Relaxed point defects in CdGeO3 (R-3)

Each is one defect in a periodic cell, named by the atoms that it adds and removes. Nearby atoms may have rearranged, and its site needn't be the most stable one. Unless it was free, the lattice is the bulk crystal's, which may come from another functional.

O in place of one Ge atom (Cd16Ge15O49, charge -1, atomic moments summing to 0.9 μB), loosely relaxed in r2SCAN:
80
Lattice="-5.1111 -8.8527 0 -10.2222 0 0 -5.1111 -2.9509 -10.0102" pbc="T T T"
Cd -12.706 -4.393 -9.572
Cd -10.248 -8.958 -9.495
Cd -7.617 -4.412 -9.475
Cd -15.374 -8.773 -9.446
O -12.039 -11.358 -8.764
O -19.397 -10.829 -8.658
O -14.347 -10.469 -8.578
O -17.441 -8.994 -8.623
O -12.224 -8.797 -8.596
O -9.32 -7.152 -8.597
O -14.402 -6.95 -8.611
O -6.645 -6.153 -8.584
O -11.752 -6.064 -8.571
O -9.631 -4.47 -8.595
O -14.732 -4.33 -8.643
O -11.808 -2.695 -8.532
O -4.9 -3.013 -8.129
Ge -7.715 -7.43 -7.645
Ge -12.792 -7.32 -7.619
Ge -10.177 -2.93 -7.622
Ge -12.736 -10.271 -7.386
Ge -10.226 -5.881 -7.41
Ge -17.835 -10.395 -7.268
Ge -15.407 -5.926 -7.295
O -8.277 -8.819 -6.461
O -13.411 -8.727 -6.479
O -16.394 -7.309 -6.5
O -8.621 -6.196 -6.472
O -8.682 -2.719 -6.472
O -16.174 -10.546 -6.436
O -11.297 -10.471 -6.357
O -11.271 -7.101 -6.429
O -13.74 -6.159 -6.428
O -10.75 -4.364 -6.431
O -5.736 -4.597 -6.29
O -13.574 -2.639 -6.179
Cd -10.249 -8.847 -5.515
Cd -12.752 -4.45 -5.482
Cd -7.698 -4.415 -5.52
Cd -15.291 -8.849 -5.424
Cd -5.124 -2.947 -4.84
Cd -7.654 -7.386 -4.553
Cd -12.769 -7.376 -4.532
Cd -10.221 -2.937 -4.54
O -14.748 -7.407 -3.555
O -9.631 -7.42 -3.587
O -11.832 -5.638 -3.551
O -9.194 -4.635 -3.576
O -7.053 -2.999 -3.573
O -9.265 -1.203 -3.555
O -4.172 -1.25 -3.557
O -6.63 -9.065 -3.547
O -11.75 -9.042 -3.545
O -6.736 -5.668 -3.534
O -4.092 -4.595 -3.533
O -12.139 -3 -3.494
Ge -10.214 -5.908 -2.605
Ge -5.114 -5.875 -2.601
Ge -7.641 -1.483 -2.627
Ge -2.561 -1.485 -2.597
Ge -10.197 -8.873 -2.417
Ge -15.327 -8.835 -2.368
Ge -12.791 -4.416 -2.378
Ge -7.652 -4.406 -2.412
O -13.705 -9.107 -1.432
O -8.609 -9.128 -1.436
O -10.74 -7.347 -1.433
O -5.676 -7.315 -1.411
O -13.818 -5.681 -1.404
O -8.719 -5.625 -1.424
O -11.19 -4.738 -1.395
O -6.075 -4.694 -1.412
O -8.238 -2.887 -1.438
O -3.095 -2.904 -1.377
O -6.131 -1.26 -1.428
O -11.24 -1.237 -1.407
Cd -12.708 -7.367 -0.543
Cd -7.736 -7.326 -0.543
Cd -10.233 -2.963 -0.545
Cd -5.087 -2.973 -0.505

O in place of one Ge atom (Cd16Ge15O49, charge -3, atomic moments summing to 0.9 μB), loosely relaxed in r2SCAN:
80
Lattice="-5.1111 -8.8527 0 -10.2222 0 0 -5.1111 -2.9509 -10.0102" pbc="T T T"
Cd -7.62 -4.526 -9.616
Cd -15.308 -8.94 -9.463
Cd -10.167 -9.005 -9.406
O -11.376 -11.473 -9.278
Cd -12.923 -4.269 -9.336
O -19.14 -10.577 -8.747
O -14.844 -4.718 -8.693
O -17.235 -8.876 -8.552
O -9.291 -7.141 -8.578
O -11.74 -6.079 -8.591
O -11.662 -2.693 -8.608
O -14.167 -10.584 -8.526
O -12.151 -8.933 -8.483
O -14.37 -7.248 -8.549
O -6.697 -6.144 -8.543
O -9.542 -4.49 -8.54
O -6.8 -2.931 -8.062
Ge -12.777 -7.356 -7.628
Ge -7.655 -7.408 -7.613
Ge -10.154 -2.964 -7.591
Ge -17.9 -10.382 -7.414
Ge -10.205 -5.912 -7.408
Ge -15.347 -5.838 -7.368
Ge -12.776 -10.25 -7.187
O -16.203 -10.573 -6.481
O -8.231 -8.801 -6.464
O -13.681 -6.17 -6.465
O -13.424 -8.716 -6.394
O -16.371 -7.208 -6.449
O -11.247 -7.149 -6.444
O -8.634 -6.197 -6.412
O -10.765 -4.399 -6.44
O -8.729 -2.716 -6.324
O -13.591 -2.621 -6.254
O -11.37 -10.41 -6.115
O -5.629 -4.649 -6.136
Cd -12.794 -4.424 -5.55
Cd -15.381 -8.849 -5.484
Cd -10.156 -8.812 -5.483
Cd -7.624 -4.423 -5.55
Cd -5.071 -2.942 -4.831
Cd -7.636 -7.338 -4.553
Cd -12.774 -7.374 -4.546
Cd -10.24 -2.93 -4.52
O -6.636 -9.061 -3.603
O -14.747 -7.415 -3.582
O -11.817 -5.635 -3.584
O -9.172 -4.617 -3.587
O -4.094 -4.609 -3.55
O -12.199 -3 -3.563
O -9.235 -1.204 -3.583
O -11.747 -8.997 -3.484
O -9.614 -7.398 -3.548
O -6.725 -5.652 -3.514
O -7.001 -2.977 -3.534
O -4.176 -1.209 -3.548
Ge -10.214 -5.863 -2.613
Ge -5.096 -5.891 -2.597
Ge -7.626 -1.471 -2.575
Ge -2.559 -1.475 -2.64
Ge -15.316 -8.868 -2.408
Ge -10.2 -8.85 -2.374
Ge -12.8 -4.416 -2.413
Ge -7.628 -4.387 -2.41
O -5.682 -7.344 -1.475
O -11.185 -4.668 -1.453
O -11.235 -1.324 -1.518
O -13.726 -9.13 -1.435
O -8.574 -9.088 -1.422
O -10.738 -7.3 -1.407
O -13.793 -5.684 -1.437
O -8.713 -5.611 -1.431
O -6.068 -4.735 -1.378
O -8.201 -2.898 -1.431
O -3.169 -2.896 -1.445
O -6.116 -1.221 -1.377
Cd -12.731 -7.373 -0.506
Cd -7.691 -7.261 -0.526
Cd -5.175 -2.971 -0.462
Cd -10.165 -3.01 -0.439

Cd in place of one O atom (Cd17Ge16O47, charge +2), loosely relaxed in r2SCAN:
80
Lattice="-5.1111 -8.8527 0 -10.2222 0 0 -5.1111 -2.9509 -10.0102" pbc="T T T"
Cd -15.313 -8.86 -9.569
Cd -10.174 -8.877 -9.512
Cd -12.77 -4.412 -9.546
Cd -7.726 -4.436 -9.465
O -17.371 -8.796 -8.718
O -11.767 -2.629 -8.668
O -14.268 -10.523 -8.59
O -12.153 -8.895 -8.563
O -14.389 -7.133 -8.584
O -9.314 -7.084 -8.569
O -11.783 -6.092 -8.558
O -6.634 -6.09 -8.575
O -14.732 -4.49 -8.556
O -9.691 -4.458 -8.583
O -6.755 -2.679 -8.61
O -9.175 -10.649 -8.46
Ge -5.233 -3.017 -7.69
Ge -17.771 -10.209 -7.645
Ge -12.777 -7.387 -7.621
Ge -7.703 -7.312 -7.631
Ge -10.182 -2.923 -7.638
Ge -12.768 -10.307 -7.402
Ge -15.338 -5.941 -7.415
Ge -10.263 -5.858 -7.399
O -16.202 -10.434 -6.552
O -8.259 -8.812 -6.491
O -8.672 -2.731 -6.451
O -11.111 -10.637 -6.448
O -13.28 -8.819 -6.412
O -16.416 -7.154 -6.445
O -11.295 -7.076 -6.408
O -13.798 -6.268 -6.411
O -8.656 -6.158 -6.438
O -5.642 -4.377 -6.434
O -10.811 -4.3 -6.434
Cd -12.83 -4.582 -5.574
Cd -15.252 -8.759 -5.476
Cd -10.304 -8.787 -5.542
Cd -7.671 -4.455 -5.523
Cd -13.061 -1.99 -5.222
Cd -12.767 -7.404 -4.45
Cd -7.65 -7.334 -4.484
Cd -10.123 -2.997 -4.501
Cd -5.261 -3.05 -4.443
O -11.735 -9.125 -3.59
O -9.655 -7.486 -3.609
O -14.773 -7.414 -3.56
O -11.833 -5.624 -3.585
O -6.682 -5.596 -3.595
O -9.175 -4.72 -3.602
O -7.199 -3.004 -3.599
O -9.306 -1.185 -3.57
O -6.688 -9.086 -3.532
O -4.049 -4.629 -3.534
O -4.131 -1.297 -3.489
O -12.073 -2.936 -3.419
Ge -10.22 -5.936 -2.64
Ge -5.11 -5.884 -2.59
Ge -7.699 -1.492 -2.606
Ge -10.232 -8.882 -2.395
Ge -15.347 -8.835 -2.381
Ge -12.758 -4.426 -2.363
Ge -7.686 -4.439 -2.392
Ge -2.534 -1.465 -2.415
O -10.781 -7.35 -1.466
O -8.7 -5.712 -1.458
O -13.74 -9.132 -1.431
O -8.658 -9.124 -1.366
O -5.67 -7.312 -1.413
O -13.819 -5.667 -1.403
O -11.156 -4.734 -1.435
O -6.08 -4.69 -1.434
O -8.271 -2.918 -1.435
O -6.166 -1.277 -1.442
O -3.102 -2.929 -1.341
O -11.247 -1.184 -1.325
Cd -12.761 -7.382 -0.644
Cd -7.656 -7.363 -0.497
Cd -10.246 -2.966 -0.505
Cd -5.135 -2.967 -0.488

Cd in place of one O atom (Cd17Ge16O47, charge +4), loosely relaxed in r2SCAN:
80
Lattice="-5.1111 -8.8527 0 -10.2222 0 0 -5.1111 -2.9509 -10.0102" pbc="T T T"
Cd -15.275 -8.849 -9.623
Cd -12.786 -4.431 -9.571
Cd -10.188 -8.897 -9.529
Cd -7.764 -4.456 -9.486
O -17.369 -8.699 -8.826
O -11.772 -2.611 -8.753
O -14.313 -10.507 -8.571
O -12.158 -8.909 -8.553
O -14.405 -7.141 -8.568
O -9.332 -7.088 -8.579
O -11.793 -6.102 -8.578
O -14.749 -4.498 -8.569
O -9.712 -4.466 -8.571
O -6.813 -2.69 -8.615
O -6.641 -6.035 -8.538
O -9.165 -10.706 -8.4
Ge -17.744 -10.124 -7.837
Ge -7.716 -7.272 -7.66
Ge -5.293 -3.047 -7.733
Ge -10.218 -2.934 -7.667
Ge -12.785 -7.383 -7.632
Ge -12.802 -10.304 -7.403
Ge -15.327 -5.943 -7.401
Ge -10.292 -5.863 -7.411
O -16.363 -10.47 -6.596
O -8.313 -8.905 -6.593
O -10.897 -4.273 -6.455
O -11.11 -10.676 -6.449
O -13.286 -8.818 -6.407
O -16.446 -7.18 -6.447
O -11.318 -7.056 -6.406
O -13.79 -6.242 -6.413
O -8.677 -6.167 -6.44
O -5.557 -4.35 -6.393
O -8.736 -2.717 -6.445
Cd -10.356 -8.784 -5.58
Cd -7.651 -4.44 -5.583
Cd -15.246 -8.772 -5.51
Cd -12.729 -4.696 -5.397
Cd -12.83 -1.581 -5.082
Cd -12.793 -7.481 -4.455
Cd -7.666 -7.258 -4.475
Cd -10.051 -3.042 -4.462
Cd -5.274 -3.058 -4.416
O -9.156 -4.803 -3.653
O -11.734 -9.17 -3.605
O -9.654 -7.555 -3.636
O -14.79 -7.43 -3.574
O -6.645 -5.571 -3.636
O -4.008 -4.638 -3.583
O -7.241 -3.024 -3.643
O -9.329 -1.177 -3.601
O -6.732 -9.079 -3.529
O -11.837 -5.719 -3.549
O -12.106 -2.989 -3.538
O -4.135 -1.381 -3.522
Ge -10.192 -5.985 -2.659
Ge -5.111 -5.9 -2.614
Ge -7.712 -1.528 -2.626
Ge -10.242 -8.924 -2.415
Ge -15.355 -8.847 -2.39
Ge -12.741 -4.472 -2.36
Ge -7.681 -4.459 -2.419
Ge -2.54 -1.516 -2.395
O -10.738 -7.381 -1.473
O -8.674 -5.748 -1.491
O -11.121 -4.732 -1.479
O -6.07 -4.703 -1.468
O -8.287 -2.95 -1.469
O -6.171 -1.315 -1.467
O -13.754 -9.173 -1.446
O -8.674 -9.181 -1.386
O -5.672 -7.331 -1.418
O -13.832 -5.681 -1.425
O -3.079 -2.977 -1.365
O -11.245 -1.224 -1.361
Cd -12.746 -7.411 -0.802
Cd -7.666 -7.401 -0.517
Cd -10.238 -2.978 -0.485
Cd -5.144 -2.992 -0.498

Cd in place of one O atom (Cd17Ge16O47, charge -2), loosely relaxed in r2SCAN:
80
Lattice="-5.1111 -8.8527 0 -10.2222 0 0 -5.1111 -2.9509 -10.0102" pbc="T T T"
Cd -10.151 -8.864 -9.507
Cd -12.822 -4.349 -9.544
Cd -15.489 -8.946 -9.436
Cd -7.627 -4.46 -9.322
O -19.326 -10.708 -9.189
O -14.832 -4.734 -8.757
O -11.658 -2.624 -8.731
O -14.209 -10.51 -8.572
O -12.112 -8.893 -8.556
O -17.495 -8.826 -8.567
O -14.404 -7.294 -8.561
O -6.707 -6.271 -8.6
O -11.816 -6.077 -8.6
O -9.681 -4.444 -8.612
O -6.645 -2.671 -8.594
O -9.372 -7.094 -8.509
Ge -18.075 -10.441 -7.833
Ge -5.043 -3.122 -7.66
Ge -12.775 -7.396 -7.638
Ge -10.151 -2.902 -7.609
Ge -7.784 -7.365 -7.501
Ge -15.405 -6.054 -7.481
Ge -12.686 -10.351 -7.381
Ge -10.278 -5.824 -7.405
O -5.821 -4.576 -6.575
O -13.793 -6.23 -6.475
O -8.664 -5.978 -6.487
O -10.907 -4.319 -6.497
O -8.567 -2.832 -6.523
O -15.929 -10.563 -6.357
O -11.167 -10.6 -6.359
O -13.215 -8.816 -6.408
O -16.403 -7.236 -6.42
O -11.313 -7.041 -6.425
O -8.429 -8.464 -6.132
Cd -13.112 -4.242 -5.878
Cd -15.171 -8.776 -5.497
Cd -10.448 -8.784 -5.464
Cd -7.619 -4.411 -5.433
Cd -12.881 -1.639 -5.312
Cd -10.253 -3.076 -4.575
Cd -5.068 -3.036 -4.587
Cd -12.783 -7.172 -4.532
Cd -7.656 -7.291 -4.434
O -14.747 -7.443 -3.574
O -6.67 -5.596 -3.56
O -7.037 -2.987 -3.572
O -9.315 -1.271 -3.609
O -6.708 -9.113 -3.53
O -11.782 -8.986 -3.538
O -9.645 -7.428 -3.517
O -11.763 -5.601 -3.494
O -9.153 -4.654 -3.541
O -4.046 -4.683 -3.501
O -4.158 -1.258 -3.423
O -12.069 -2.941 -3.297
Ge -7.683 -1.483 -2.663
Ge -10.177 -5.902 -2.551
Ge -5.092 -5.901 -2.572
Ge -15.361 -8.883 -2.421
Ge -10.216 -8.857 -2.354
Ge -7.636 -4.421 -2.367
Ge -2.565 -1.473 -2.362
Ge -12.757 -4.421 -2.348
O -13.759 -9.189 -1.501
O -5.718 -7.335 -1.502
O -8.226 -2.912 -1.457
O -10.72 -7.339 -1.371
O -13.809 -5.66 -1.379
O -8.652 -5.689 -1.416
O -6.052 -4.691 -1.396
O -6.182 -1.245 -1.436
O -8.65 -9.112 -1.302
O -11.164 -4.76 -1.337
O -3.13 -2.929 -1.277
O -11.257 -1.179 -1.311
Cd -12.751 -7.418 -0.801
Cd -10.231 -2.995 -0.558
Cd -5.148 -2.925 -0.455
Cd -7.636 -7.366 -0.424

Cd in place of one O atom (Cd17Ge16O47, charge +3, atomic moments summing to 0.7 μB), loosely relaxed in r2SCAN:
80
Lattice="-5.1111 -8.8527 0 -10.2222 0 0 -5.1111 -2.9509 -10.0102" pbc="T T T"
Cd -15.291 -8.857 -9.609
Cd -12.78 -4.429 -9.568
Cd -10.182 -8.887 -9.53
Cd -7.752 -4.449 -9.486
O -17.371 -8.736 -8.792
O -11.778 -2.621 -8.715
O -14.296 -10.519 -8.584
O -12.158 -8.908 -8.567
O -14.398 -7.138 -8.584
O -9.323 -7.087 -8.58
O -11.788 -6.101 -8.578
O -6.637 -6.06 -8.563
O -14.741 -4.493 -8.571
O -9.706 -4.465 -8.579
O -6.79 -2.688 -8.621
O -9.169 -10.675 -8.429
Ge -17.75 -10.148 -7.762
Ge -7.711 -7.287 -7.652
Ge -5.27 -3.036 -7.723
Ge -10.206 -2.934 -7.657
Ge -12.781 -7.388 -7.635
Ge -12.789 -10.308 -7.408
Ge -15.331 -5.945 -7.414
Ge -10.281 -5.864 -7.408
O -16.289 -10.449 -6.583
O -11.111 -10.66 -6.457
O -8.281 -8.867 -6.549
O -16.43 -7.17 -6.456
O -8.711 -2.726 -6.453
O -13.289 -8.82 -6.419
O -11.305 -7.078 -6.42
O -13.789 -6.253 -6.421
O -8.669 -6.166 -6.442
O -5.602 -4.367 -6.421
O -10.865 -4.29 -6.447
Cd -10.328 -8.79 -5.561
Cd -7.66 -4.453 -5.556
Cd -15.255 -8.778 -5.5
Cd -12.812 -4.612 -5.485
Cd -12.953 -1.83 -5.167
Cd -12.78 -7.435 -4.468
Cd -7.653 -7.315 -4.487
Cd -10.091 -3.035 -4.485
Cd -5.259 -3.055 -4.446
O -11.741 -9.146 -3.603
O -6.718 -9.121 -3.572
O -9.654 -7.528 -3.629
O -14.786 -7.435 -3.583
O -11.833 -5.67 -3.579
O -6.665 -5.597 -3.624
O -9.163 -4.77 -3.635
O -4.031 -4.641 -3.56
O -7.21 -3.022 -3.626
O -9.318 -1.196 -3.6
O -12.081 -2.977 -3.458
O -4.146 -1.349 -3.499
Ge -10.207 -5.969 -2.659
Ge -5.114 -5.904 -2.613
Ge -7.707 -1.516 -2.628
Ge -15.355 -8.855 -2.406
Ge -10.24 -8.909 -2.411
Ge -12.748 -4.458 -2.364
Ge -7.682 -4.459 -2.414
Ge -2.543 -1.5 -2.415
O -10.762 -7.372 -1.476
O -8.688 -5.738 -1.484
O -11.138 -4.744 -1.459
O -6.075 -4.708 -1.458
O -8.282 -2.943 -1.467
O -6.176 -1.298 -1.457
O -13.756 -9.165 -1.449
O -8.665 -9.156 -1.383
O -5.678 -7.335 -1.435
O -13.828 -5.688 -1.422
O -3.095 -2.961 -1.353
O -11.252 -1.205 -1.357
Cd -12.757 -7.413 -0.736
Cd -7.661 -7.387 -0.513
Cd -10.246 -2.972 -0.506
Cd -5.144 -2.985 -0.503

Cd in place of one O atom (Cd17Ge16O47, charge -1, atomic moments summing to 0.8 μB), loosely relaxed in r2SCAN:
80
Lattice="-5.1111 -8.8527 0 -10.2222 0 0 -5.1111 -2.9509 -10.0102" pbc="T T T"
Cd -12.782 -4.399 -9.564
Cd -10.18 -8.816 -9.521
Cd -15.474 -8.908 -9.448
Cd -7.676 -4.504 -9.367
O -19.456 -10.717 -9.064
O -14.791 -4.634 -8.713
O -11.692 -2.64 -8.746
O -14.251 -10.504 -8.575
O -12.149 -8.894 -8.579
O -14.394 -7.229 -8.573
O -6.67 -6.244 -8.582
O -11.788 -6.1 -8.596
O -9.696 -4.445 -8.6
O -6.729 -2.696 -8.642
O -17.487 -8.861 -8.545
O -9.334 -7.091 -8.502
Ge -18.058 -10.467 -7.791
Ge -5.125 -3.034 -7.78
Ge -12.771 -7.392 -7.634
Ge -10.17 -2.905 -7.611
Ge -7.752 -7.37 -7.493
Ge -15.372 -6.002 -7.461
Ge -12.725 -10.337 -7.413
Ge -10.261 -5.836 -7.393
O -5.724 -4.464 -6.57
O -11.098 -10.595 -6.509
O -13.774 -6.223 -6.463
O -8.647 -6.007 -6.462
O -10.885 -4.324 -6.48
O -8.583 -2.798 -6.504
O -16.006 -10.55 -6.396
O -13.223 -8.821 -6.412
O -16.386 -7.179 -6.402
O -11.3 -7.061 -6.423
O -8.372 -8.524 -6.145
Cd -13.045 -4.32 -5.731
Cd -15.198 -8.779 -5.507
Cd -10.409 -8.801 -5.476
Cd -7.596 -4.413 -5.472
Cd -12.908 -1.703 -5.262
Cd -10.226 -3.059 -4.568
Cd -5.081 -3.044 -4.572
Cd -12.768 -7.233 -4.505
Cd -7.661 -7.299 -4.426
O -11.762 -9.022 -3.566
O -14.751 -7.44 -3.58
O -6.665 -5.59 -3.581
O -9.158 -4.666 -3.557
O -7.054 -2.987 -3.594
O -9.311 -1.254 -3.613
O -6.705 -9.118 -3.528
O -9.651 -7.437 -3.525
O -11.778 -5.604 -3.501
O -4.043 -4.675 -3.479
O -4.152 -1.264 -3.415
O -12.048 -2.948 -3.277
Ge -7.684 -1.483 -2.668
Ge -10.187 -5.907 -2.561
Ge -5.096 -5.906 -2.577
Ge -15.357 -8.877 -2.422
Ge -10.217 -8.859 -2.354
Ge -7.646 -4.426 -2.39
Ge -2.555 -1.473 -2.357
Ge -12.754 -4.43 -2.328
O -13.752 -9.175 -1.496
O -5.717 -7.335 -1.501
O -8.234 -2.911 -1.471
O -10.743 -7.343 -1.383
O -13.812 -5.675 -1.362
O -8.663 -5.686 -1.427
O -6.063 -4.692 -1.41
O -6.184 -1.251 -1.443
O -8.655 -9.122 -1.295
O -11.162 -4.76 -1.329
O -3.126 -2.935 -1.269
O -11.247 -1.176 -1.304
Cd -12.771 -7.423 -0.734
Cd -7.652 -7.362 -0.457
Cd -10.224 -2.978 -0.546
Cd -5.153 -2.932 -0.475

Cd in place of one Ge atom (Cd17Ge15O48, charge -2), loosely relaxed in r2SCAN:
80
Lattice="-5.1111 -8.8527 0 -10.2222 0 0 -5.1111 -2.9509 -10.0102" pbc="T T T"
Cd -15.331 -8.853 -9.581
Cd -10.247 -8.816 -9.506
Cd -7.682 -4.469 -9.507
Cd -12.731 -4.418 -9.505
O -8.949 -10.323 -8.725
O -14.681 -4.795 -8.723
O -7.031 -2.589 -8.723
O -9.248 -7.079 -8.582
O -11.731 -6.154 -8.582
O -9.681 -4.465 -8.582
O -14.424 -10.467 -8.486
O -12.195 -8.89 -8.547
O -17.18 -8.829 -8.488
O -14.389 -7.26 -8.485
O -6.644 -6.12 -8.543
O -11.82 -2.689 -8.547
Cd -5.11 -2.953 -7.805
Ge -12.766 -7.406 -7.592
Ge -7.648 -7.359 -7.591
Ge -10.248 -2.948 -7.592
Ge -17.853 -10.264 -7.382
Ge -12.846 -10.324 -7.381
Ge -15.297 -5.961 -7.379
Ge -10.221 -5.898 -7.399
O -16.26 -10.589 -6.394
O -13.368 -8.79 -6.391
O -8.254 -8.739 -6.42
O -16.37 -7.182 -6.393
O -11.22 -7.172 -6.435
O -13.662 -6.194 -6.42
O -8.619 -6.133 -6.434
O -10.827 -4.4 -6.435
O -8.75 -2.775 -6.42
O -11.398 -10.576 -6.286
O -5.587 -4.588 -6.282
O -13.677 -2.546 -6.287
Cd -10.244 -8.93 -5.552
Cd -12.835 -4.371 -5.552
Cd -7.588 -4.404 -5.554
Cd -15.333 -8.853 -5.496
Cd -5.108 -2.95 -4.659
Cd -12.753 -7.374 -4.536
Cd -7.676 -7.36 -4.537
Cd -10.226 -2.969 -4.537
O -6.641 -9.053 -3.568
O -14.735 -7.423 -3.57
O -9.661 -7.429 -3.602
O -11.822 -5.614 -3.599
O -9.173 -4.656 -3.6
O -4.083 -4.616 -3.565
O -12.185 -2.981 -3.552
O -7.061 -3.003 -3.567
O -9.28 -1.224 -3.568
O -4.178 -1.226 -3.565
O -11.763 -9.066 -3.549
O -6.708 -5.652 -3.55
Ge -10.22 -5.904 -2.649
Ge -5.092 -5.901 -2.61
Ge -7.67 -1.494 -2.609
Ge -2.563 -1.464 -2.609
Ge -10.231 -8.859 -2.418
Ge -15.331 -8.849 -2.396
Ge -12.778 -4.407 -2.418
Ge -7.65 -4.427 -2.419
O -10.803 -7.326 -1.461
O -13.788 -5.666 -1.45
O -8.697 -5.691 -1.465
O -11.161 -4.688 -1.463
O -13.73 -9.138 -1.436
O -8.638 -9.111 -1.449
O -5.668 -7.326 -1.437
O -6.056 -4.7 -1.422
O -8.237 -2.93 -1.448
O -3.126 -2.898 -1.421
O -6.148 -1.256 -1.422
O -11.265 -1.244 -1.439
Cd -12.76 -7.371 -0.497
Cd -7.679 -7.364 -0.496
Cd -10.225 -2.968 -0.494
Cd -5.112 -2.951 -0.491

Cd in place of one Ge atom (Cd17Ge15O48, charge -1, atomic moments summing to 0.9 μB), loosely relaxed in r2SCAN:
80
Lattice="-5.1111 -8.8527 0 -10.2222 0 0 -5.1111 -2.9509 -10.0102" pbc="T T T"
Cd -15.333 -8.855 -9.586
Cd -10.253 -8.802 -9.518
Cd -7.694 -4.48 -9.52
Cd -12.708 -4.42 -9.522
O -8.986 -10.345 -8.698
O -14.674 -4.76 -8.694
O -7.002 -2.61 -8.702
O -12.204 -8.896 -8.552
O -9.249 -7.081 -8.584
O -11.733 -6.154 -8.583
O -9.683 -4.465 -8.584
O -11.824 -2.681 -8.551
O -14.407 -10.482 -8.512
O -17.21 -8.838 -8.517
O -14.383 -7.229 -8.521
O -6.633 -6.122 -8.545
Cd -5.109 -2.962 -7.75
Ge -12.762 -7.401 -7.595
Ge -7.657 -7.361 -7.595
Ge -10.244 -2.952 -7.596
Ge -17.841 -10.263 -7.384
Ge -12.855 -10.319 -7.389
Ge -15.301 -5.981 -7.383
Ge -10.221 -5.898 -7.402
O -16.259 -10.584 -6.404
O -13.366 -8.794 -6.401
O -8.245 -8.751 -6.421
O -16.369 -7.18 -6.397
O -11.226 -7.17 -6.437
O -13.678 -6.197 -6.423
O -8.616 -6.139 -6.437
O -10.821 -4.396 -6.438
O -8.743 -2.764 -6.422
O -11.366 -10.568 -6.316
O -5.608 -4.567 -6.312
O -13.679 -2.574 -6.304
Cd -15.33 -8.854 -5.478
Cd -10.229 -8.901 -5.53
Cd -12.816 -4.396 -5.531
Cd -7.621 -4.407 -5.529
Cd -5.105 -2.945 -4.602
Cd -12.755 -7.373 -4.526
Cd -7.676 -7.363 -4.524
Cd -10.225 -2.966 -4.526
O -11.757 -9.072 -3.56
O -6.637 -9.053 -3.566
O -14.737 -7.425 -3.568
O -9.663 -7.426 -3.595
O -11.823 -5.615 -3.595
O -6.706 -5.643 -3.561
O -9.174 -4.655 -3.594
O -4.08 -4.625 -3.572
O -12.193 -2.982 -3.56
O -7.071 -3.002 -3.575
O -9.28 -1.219 -3.566
O -4.171 -1.215 -3.571
Ge -10.221 -5.901 -2.642
Ge -5.094 -5.904 -2.612
Ge -7.672 -1.49 -2.612
Ge -2.559 -1.463 -2.611
Ge -10.23 -8.855 -2.414
Ge -15.331 -8.848 -2.391
Ge -12.775 -4.41 -2.414
Ge -7.654 -4.427 -2.414
O -10.809 -7.325 -1.457
O -8.695 -5.694 -1.461
O -11.161 -4.684 -1.458
O -13.73 -9.139 -1.43
O -8.637 -9.114 -1.445
O -5.667 -7.324 -1.429
O -13.793 -5.663 -1.447
O -6.056 -4.7 -1.43
O -8.234 -2.925 -1.444
O -3.126 -2.897 -1.428
O -6.147 -1.257 -1.43
O -11.265 -1.243 -1.43
Cd -12.774 -7.37 -0.503
Cd -7.674 -7.373 -0.5
Cd -10.221 -2.958 -0.503
Cd -5.11 -2.952 -0.502

Ge in place of one O atom (Cd16Ge17O47, charge +2), loosely relaxed in r2SCAN:
80
Lattice="-5.1111 -8.8527 0 -10.2222 0 0 -5.1111 -2.9509 -10.0102" pbc="T T T"
Cd -10.236 -8.769 -9.56
Cd -12.763 -4.457 -9.559
Cd -7.746 -4.575 -9.496
Cd -15.456 -8.835 -9.439
O -9.388 -10.742 -8.975
O -14.8 -4.535 -8.682
O -11.723 -2.67 -8.716
O -6.909 -2.744 -8.652
O -12.189 -8.911 -8.581
O -11.732 -6.12 -8.592
O -14.365 -10.452 -8.474
O -17.512 -8.917 -8.528
O -14.364 -7.152 -8.549
O -9.288 -7.116 -8.482
O -6.632 -6.186 -8.542
O -9.677 -4.447 -8.528
Ge -5.308 -3.019 -7.884
Ge -18.133 -10.536 -7.843
Ge -12.74 -7.37 -7.623
Ge -10.212 -2.922 -7.568
Ge -7.695 -7.376 -7.503
Ge -12.793 -10.304 -7.401
Ge -15.308 -5.944 -7.424
Ge -10.232 -5.856 -7.369
O -11.052 -10.614 -6.598
O -5.532 -4.305 -6.492
O -13.211 -8.791 -6.387
O -16.354 -7.135 -6.395
O -11.264 -7.084 -6.412
O -13.709 -6.132 -6.444
O -8.624 -6.111 -6.402
O -10.881 -4.315 -6.428
O -8.644 -2.74 -6.426
O -16.148 -10.547 -6.222
O -8.253 -8.692 -6.087
Cd -10.371 -8.814 -5.461
Cd -15.174 -8.736 -5.487
Cd -12.856 -4.357 -5.465
Cd -7.58 -4.426 -5.544
Ge -17.865 -10.372 -5.383
Cd -12.754 -7.292 -4.495
Cd -10.104 -3.003 -4.458
Cd -5.156 -2.987 -4.511
Cd -7.662 -7.299 -4.374
O -6.832 -9.323 -3.845
O -11.757 -9.041 -3.554
O -14.771 -7.43 -3.586
O -6.66 -5.553 -3.642
O -9.164 -4.713 -3.565
O -4.024 -4.639 -3.568
O -7.135 -2.976 -3.615
O -9.283 -1.172 -3.572
O -9.651 -7.466 -3.529
O -11.795 -5.661 -3.475
O -4.22 -1.314 -3.466
O -12.055 -3.049 -3.367
Ge -10.179 -5.938 -2.553
Ge -5.114 -5.882 -2.636
Ge -7.665 -1.474 -2.629
Ge -2.571 -1.532 -2.499
Ge -10.212 -8.88 -2.361
Ge -15.259 -8.837 -2.363
Ge -7.669 -4.416 -2.404
Ge -12.742 -4.456 -2.326
O -5.772 -7.33 -1.544
O -6.055 -4.677 -1.467
O -8.251 -2.901 -1.458
O -11.245 -1.18 -1.472
O -8.611 -9.158 -1.389
O -13.71 -9.138 -1.414
O -10.693 -7.363 -1.354
O -13.851 -5.686 -1.415
O -8.658 -5.676 -1.424
O -6.169 -1.263 -1.43
O -11.172 -4.773 -1.313
O -3.123 -2.948 -1.33
Cd -12.719 -7.37 -0.736
Cd -10.244 -2.95 -0.556
Cd -7.718 -7.379 -0.471
Cd -5.15 -2.944 -0.482
